Crystal record: NaCa4AsO3 (P-6m2)

NaCa4AsO3 was modelled from KCa4AsO3 (P-6m2; itself a randomly generated crystal) by replacing K by Na.

Structure relaxed by r2SCAN in the program VASP. Also run on that structure: the hybrid PBE0@PBE (GPAW). Relaxed separately: PBE (GPAW) and the machine-learned potential MACE-MPA-0.

Computing times, on virtual CPUs of a shared server
Method | k-points | One run
r2SCAN (VASP) | 4×4×6 | not given
PBE (GPAW) | 4×4×6 | 4.1 min on 2 CPUs
revTPSS (VASP) | 4×4×6 | not given
PBE0@PBE (GPAW) | 2×2×3 | 60 s on 4 CPUs
MACE-MPA-0 | n/a | under 1 s on 1 CPU
One run is the wall time to compute the 9-atom cell from scratch, at fixed geometry with those k-points, plus any analysis of its bands, orbitals and charges, which differs between methods.

A machine-learned potential finds that this structure, once disturbed, distorts and gains at least 90 meV per atom. The PBE0@PBE k-mesh misses a band edge, which was reached by a step of 0.20 eV along the r2SCAN bands.

The crystal is hexagonal (P-6m2). Its primitive cell in POSCAR format:
NaCa4AsO3
1.0
3.7031 0 6.414
-7.4063 0 0
0 -4.411 0
O Na Ca As
3 1 4 1
Direct
0.4909 0.9819 0
0.4909 0.5091 0
0.0181 0.5091 0
0.3333 0.6667 0.5
0.1542 0.8458 0
0.6917 0.8458 0
0.1542 0.3083 0
0.6667 0.3333 0
0 0 0.5

At 0 K, MACE-MPA-0 finds it unstable, with imaginary vibration at the zone centre (down to 85i cm⁻¹).

Property | r2SCAN | PBE0@PBE | PBE | MACE-MPA-0
Band gap (eV) | 1.25 | 2.31 | 0.84 | n/a
Formation energy (eV/atom) | −2.067 | n/a | −1.864 | −1.940
Volume per atom (Å³) | 23.28 | n/a | 23.76 | 23.38
Harmonic-mean electron mass (m_e) | 0.371 | n/a | 0.331 | n/a
Harmonic-mean hole mass (m_e) | 2.49 | n/a | 2.41 | n/a

In r2SCAN the gap is indirect; the valence edge is mainly As p; the conduction edge is mainly Na s, Ca d and Ca s.